Relaxed structures from a DFT study of Ca on Zn's site at the I1 stacking fault on (0001) in ZnO (P63mc)

They can include metastable forms and reference structures, such as a clean host or a free molecule. Learned potentials proposed many of the starting structures, and made any amorphous part.

A guest at one site (CaO108Zn107), relaxed in r2SCAN:
216
Lattice="9.7068 -5.6042 0 0 11.2085 0 -1.6178 0.934 23.4646" pbc="T T T"
Zn 8.087 -2.798 0.003
Zn 3.235 -0.023 0.044
Zn 9.701 -0.002 0.004
Zn 1.598 2.813 0.043
Zn 4.873 2.813 0.044
Zn 8.09 2.807 0.004
Zn 6.476 5.603 0.003
Zn 1.621 8.402 0.004
Zn 4.849 8.402 0.004
O 8.087 -2.802 1.979
O 0 0 1.974
O 3.235 -0.017 2.015
O 6.471 0 1.974
O 1.603 2.81 2.014
O 4.868 2.81 2.015
O 8.09 2.803 1.979
O -0.002 5.605 1.979
O 3.235 5.604 1.974
O 6.472 5.605 1.979
O 1.617 8.404 1.979
O 4.853 8.404 1.979
Zn 6.471 -3.737 2.607
Zn 4.862 -0.94 2.619
Zn 8.088 -0.934 2.607
Zn -0.01 1.863 2.619
Zn 3.235 1.868 2.595
Zn 6.48 1.862 2.62
Zn 1.617 4.68 2.619
Zn 4.853 4.681 2.619
Zn 8.089 4.67 2.607
Zn 0 7.472 2.607
Zn 3.235 7.471 2.607
Zn 1.608 10.268 2.619
O 6.471 -3.736 4.583
O 4.857 -0.937 4.593
O 8.089 -0.934 4.583
O -0.004 1.866 4.592
O 3.235 1.868 4.58
O 6.475 1.866 4.593
O 1.617 4.674 4.593
O 4.853 4.675 4.593
O 8.089 4.67 4.583
O 0 7.472 4.583
O 3.235 7.472 4.583
O 1.614 10.271 4.593
Zn 8.087 -2.801 5.214
Zn 3.235 0.002 5.207
Zn 6.473 -0.002 5.219
Zn 1.619 2.801 5.208
Zn 4.851 2.801 5.207
Zn 8.091 2.803 5.214
Zn -0.002 5.605 5.214
Zn 3.235 5.606 5.218
Zn 6.474 5.605 5.215
Zn 1.618 8.403 5.215
Zn 4.853 8.403 5.214
Zn -0.002 11.207 5.218
O 8.089 -2.802 7.189
O -0.001 0.001 7.192
O 3.235 0.001 7.185
O 6.472 -0.001 7.193
O 1.617 2.802 7.186
O 4.852 2.802 7.185
O 8.09 2.803 7.19
O 0 5.603 7.189
O 3.234 5.604 7.192
O 6.472 5.604 7.19
O 1.618 8.405 7.19
O 4.853 8.405 7.19
Zn 6.472 -3.736 7.816
Zn 1.619 -0.934 7.813
Zn 4.85 -0.934 7.813
Zn 8.09 -0.935 7.817
Zn 0.001 1.869 7.817
Zn 3.235 1.868 7.814
Zn 6.469 1.87 7.813
Zn 1.617 4.668 7.817
Zn 4.853 4.668 7.813
Zn 8.09 4.67 7.817
Zn 0 7.471 7.816
Zn 3.236 7.471 7.817
O 6.474 -3.734 9.791
O 1.618 -0.935 9.788
O 4.849 -0.933 9.788
O 8.089 -0.934 9.792
O 0.001 1.869 9.793
O 3.234 1.869 9.791
O 6.468 1.871 9.789
O 1.618 4.668 9.793
O 4.854 4.67 9.788
O 8.092 4.671 9.792
O -0.001 7.468 9.791
O 3.236 7.469 9.792
Zn 4.854 -2.802 10.414
Zn 8.092 -2.801 10.423
Zn 0.003 0.001 10.421
Zn 3.233 0.001 10.421
Zn 6.469 0.001 10.41
Zn 1.618 2.802 10.426
Zn 4.851 2.804 10.421
Zn 8.088 2.801 10.414
Zn 0 5.601 10.423
Zn 3.236 5.601 10.421
Zn 6.472 5.605 10.412
Zn 1.618 8.405 10.412
O 4.853 -2.802 12.394
O 8.093 -2.799 12.404
O 0.005 0.001 12.403
O 3.23 0.002 12.402
O 6.47 0 12.39
O 1.618 2.802 12.408
O 4.849 2.805 12.402
O 8.089 2.802 12.394
O -0.001 5.598 12.404
O 3.237 5.598 12.403
O 6.472 5.605 12.391
O 1.617 8.405 12.391
Zn 6.47 -1.865 13.02
Zn 1.618 0.938 13.044
Zn 4.854 0.933 13.017
Zn 8.086 0.933 13.02
Zn 0.004 3.733 13.044
Zn 3.232 3.734 13.044
Zn 6.472 3.738 13.02
Zn 1.618 6.539 13.018
Zn 4.856 6.538 13.02
Zn 8.088 6.537 13.018
Zn 0.001 9.338 13.02
Zn 3.234 9.338 13.02
O 6.468 -1.864 14.994
O 1.617 0.943 15.025
O 4.857 0.931 14.991
O 8.083 0.934 14.994
O 0.007 3.731 15.026
O 3.228 3.731 15.025
O 6.474 3.74 14.994
O 1.617 6.543 14.992
O 4.858 6.539 14.994
O 8.084 6.535 14.992
O 0.002 9.335 14.994
O 3.233 9.335 14.994
Zn 4.853 -2.802 15.624
Zn 8.078 -2.808 15.615
Zn 3.245 -0.007 15.615
Zn 6.471 0 15.633
Zn 4.863 2.796 15.615
Zn 8.089 2.802 15.624
Zn -0.001 5.615 15.615
Zn 3.236 5.615 15.615
Zn 6.471 5.604 15.632
Zn 1.617 8.406 15.633
Zn -0.01 11.202 15.615
Zn 1.618 2.802 15.686
O 4.853 -2.802 17.596
O 8.063 -2.814 17.588
O 3.258 -0.016 17.588
O 6.471 0 17.608
O 4.878 2.79 17.587
O 8.089 2.802 17.596
O -0.003 5.632 17.588
O 3.238 5.632 17.587
O 6.471 5.604 17.608
O 1.617 8.406 17.608
O -0.023 11.192 17.588
O 1.618 2.802 17.691
Zn 6.461 -1.867 18.236
Zn 1.617 0.873 18.196
Zn 4.853 0.933 18.242
Zn 8.082 0.941 18.236
Zn 6.481 3.737 18.236
Zn -0.053 3.766 18.196
Zn 3.288 3.766 18.196
Zn 1.617 6.539 18.242
Zn 4.859 6.546 18.236
Zn 8.088 6.538 18.242
Zn -0.004 9.331 18.236
Zn 3.239 9.331 18.236
O 1.617 0.718 20.148
O -0.188 3.844 20.147
O 3.424 3.845 20.147
O 8.108 -4.659 20.225
O 6.425 -1.847 20.211
O 4.833 0.945 20.225
O 8.047 0.963 20.211
O 6.517 3.757 20.211
O 1.617 6.515 20.225
O 4.894 6.567 20.211
O -0.005 9.29 20.211
O 3.239 9.29 20.211
Zn 8.023 -2.786 20.848
Zn 3.253 -0.065 20.848
Zn 6.456 0.009 20.85
Ca 1.618 2.802 20.794
Zn 4.918 2.818 20.849
Zn 6.485 5.612 20.85
Zn -0.047 5.652 20.848
Zn 3.282 5.652 20.848
Zn 1.617 8.389 20.85
Zn -0.019 11.144 20.848
Zn 4.853 -2.802 20.87
Zn 8.089 2.802 20.87
O 4.853 -2.802 22.845
O 8.087 -2.799 22.83
O 3.232 -0.004 22.831
O 6.467 0.002 22.831
O 4.855 2.806 22.831
O 8.089 2.802 22.845
O -0.005 5.604 22.83
O 3.24 5.603 22.831
O 6.474 5.606 22.831
O 1.617 8.402 22.83
O 0.002 11.204 22.831
O 1.617 2.802 23.005
Zn -1.613 0.937 23.46
Zn 4.848 0.936 23.46
Zn 1.617 6.532 23.46

A guest at one site (CaO108Zn107), relaxed in r2SCAN:
216
Lattice="9.7068 -5.6042 0 0 11.2085 0 -1.6178 0.934 23.4646" pbc="T T T"
Zn 6.471 0 0.012
Zn 3.235 5.604 0.012
O 4.857 -2.804 1.972
O 8.091 -2.799 1.972
O 3.237 -0.004 1.972
O 6.471 0 1.987
O 1.615 2.806 1.972
O 4.849 2.8 1.972
O 8.084 2.802 1.972
O 0 5.608 1.972
O 3.235 5.604 1.987
O 6.469 5.6 1.972
O 1.622 8.406 1.972
O 0 0 2.145
Zn 6.476 -3.739 2.601
Zn 1.637 -0.945 2.65
Zn 4.854 -0.939 2.61
Zn 8.092 -0.931 2.61
Zn 0 1.89 2.649
Zn 3.23 1.865 2.601
Zn 6.466 1.869 2.61
Zn 1.614 4.674 2.61
Zn 4.852 4.665 2.61
Zn 8.069 4.659 2.649
Zn 0 7.478 2.601
Zn 3.24 7.473 2.61
O 6.471 -3.736 4.58
O 1.632 -0.942 4.62
O 4.855 -0.935 4.585
O 8.089 -0.932 4.585
O 0 1.885 4.62
O 3.235 1.868 4.58
O 6.469 1.867 4.585
O 1.618 4.672 4.585
O 4.852 4.669 4.585
O 8.074 4.662 4.62
O 0 7.472 4.58
O 3.237 7.471 4.585
Zn 4.854 -2.803 5.213
Zn 8.08 -2.797 5.225
Zn 0 0 5.201
Zn 3.245 0.005 5.225
Zn 6.471 0 5.213
Zn 1.627 2.808 5.225
Zn 4.853 2.802 5.213
Zn 8.088 2.791 5.225
Zn 0 5.605 5.213
Zn 3.235 5.604 5.213
Zn 6.462 5.609 5.225
Zn 1.618 8.395 5.225
O 4.853 -2.802 7.189
O 8.085 -2.8 7.198
O -0.001 0 7.186
O 3.239 0.002 7.199
O 6.471 -0.001 7.189
O 1.621 2.804 7.199
O 4.853 2.802 7.189
O 8.089 2.797 7.199
O 0 5.604 7.189
O 3.236 5.604 7.189
O 6.467 5.606 7.199
O 1.617 8.401 7.199
Zn 6.469 -3.735 7.825
Zn 1.616 -0.933 7.812
Zn 4.855 -0.936 7.821
Zn 8.089 -0.932 7.82
Zn 0 1.866 7.813
Zn 3.237 1.869 7.824
Zn 6.469 1.866 7.821
Zn 1.618 4.673 7.821
Zn 4.851 4.669 7.82
Zn 8.09 4.671 7.813
Zn -0.001 7.469 7.824
Zn 3.238 7.471 7.821
O 6.47 -3.736 9.799
O 1.617 -0.934 9.791
O 4.853 -0.936 9.796
O 8.089 -0.934 9.795
O 0 1.868 9.791
O 3.236 1.87 9.798
O 6.471 1.867 9.796
O 1.619 4.671 9.796
O 4.854 4.67 9.795
O 8.089 4.67 9.791
O -0.001 7.471 9.798
O 3.237 7.473 9.796
Zn 4.854 -2.803 10.427
Zn 8.09 -2.803 10.423
Zn -0.001 0 10.42
Zn 3.234 -0.001 10.419
Zn 6.471 -0.002 10.423
Zn 1.616 2.802 10.422
Zn 4.855 2.803 10.424
Zn 8.088 2.804 10.422
Zn 0 5.602 10.424
Zn 3.237 5.605 10.423
Zn 6.473 5.603 10.423
Zn 1.617 8.408 10.419
O 4.855 -2.804 12.407
O 8.089 -2.804 12.404
O -0.002 0.001 12.401
O 3.233 0.001 12.401
O 6.471 -0.003 12.403
O 1.615 2.801 12.404
O 4.856 2.803 12.404
O 8.088 2.804 12.404
O 0 5.601 12.404
O 3.237 5.606 12.403
O 6.473 5.605 12.404
O 1.615 8.407 12.401
Zn 8.089 -4.671 13.037
Zn 3.235 -1.868 13.024
Zn 6.474 -1.87 13.034
Zn 1.615 0.932 13.032
Zn 4.852 0.933 13.026
Zn 8.089 0.934 13.024
Zn -0.003 3.734 13.034
Zn 3.235 3.736 13.024
Zn 6.471 3.739 13.034
Zn 1.618 6.539 13.026
Zn 4.856 6.536 13.034
Zn 0 9.343 13.032
O 8.089 -4.671 15.013
O 3.236 -1.869 14.998
O 6.476 -1.87 15.011
O 1.613 0.93 15.009
O 4.853 0.933 15.001
O 8.089 0.935 14.998
O -0.006 3.734 15.011
O 3.234 3.735 14.998
O 6.47 3.741 15.011
O 1.617 6.538 15.001
O 4.858 6.534 15.011
O 0.001 9.346 15.009
Zn 4.852 -2.802 15.624
Zn -0.004 0.002 15.65
Zn 3.236 -0.003 15.626
Zn 6.472 0.002 15.626
Zn 1.619 2.802 15.624
Zn 4.85 2.802 15.626
Zn 8.089 2.8 15.624
Zn -0.002 5.606 15.626
Zn 3.234 5.602 15.626
Zn 1.62 8.406 15.626
Zn 8.089 -2.808 15.65
Zn 6.475 5.606 15.65
O 4.849 -2.8 17.597
O 8.089 -2.812 17.631
O -0.008 0.004 17.631
O 3.238 -0.004 17.6
O 6.473 0.005 17.6
O 1.622 2.804 17.597
O 4.848 2.801 17.6
O 8.089 2.797 17.597
O -0.002 5.609 17.6
O 3.232 5.6 17.6
O 6.479 5.608 17.631
O 1.623 8.405 17.6
Zn 3.235 -1.868 18.239
Zn 6.461 -1.862 18.221
Zn 1.628 0.939 18.221
Zn 4.853 0.934 18.23
Zn 8.089 0.934 18.239
Zn 0.009 3.742 18.221
Zn 3.235 3.736 18.239
Zn 6.47 3.724 18.221
Zn 1.617 6.538 18.23
Zn 4.843 6.543 18.221
Zn 0 9.329 18.221
Zn 8.089 -4.671 18.292
O 3.235 -1.868 20.214
O 6.448 -1.853 20.193
O 1.642 0.946 20.193
O 4.853 0.934 20.202
O 8.089 0.933 20.214
O 3.236 3.736 20.214
O 6.469 3.708 20.193
O 0.023 3.751 20.193
O 1.617 6.538 20.202
O 4.828 6.55 20.193
O 0.002 9.312 20.194
O 8.089 -4.671 20.298
Zn 4.852 -2.802 20.849
Zn 8.089 -2.741 20.802
Zn 0.053 -0.031 20.802
Zn 3.245 -0.002 20.842
Zn 6.467 0.009 20.842
Zn 1.618 2.802 20.849
Zn 4.847 2.794 20.842
Zn 8.089 2.801 20.849
Zn 0.003 5.613 20.842
Zn 3.225 5.602 20.842
Zn 6.418 5.573 20.802
Zn 1.624 8.398 20.842
O 4.873 -2.814 22.831
O 8.089 -2.585 22.753
O 0.188 -0.109 22.753
O 3.281 -0.022 22.817
O 6.467 0.05 22.817
O 1.598 2.791 22.831
O 4.812 2.773 22.817
O 8.089 2.825 22.831
O 6.282 5.495 22.753
O 3.189 5.583 22.817
O 0.004 5.654 22.817
O 1.659 8.377 22.817
Ca 8.089 -4.67 23.398
Zn 3.25 -1.877 23.456
Zn 6.453 -1.803 23.455
Zn 1.683 0.917 23.455
Zn 3.22 3.727 23.456
Zn 6.424 3.688 23.455
Zn 0.018 3.801 23.455
Zn 4.788 6.522 23.454
Zn -1.618 6.555 23.456
Zn 0.047 9.292 23.455
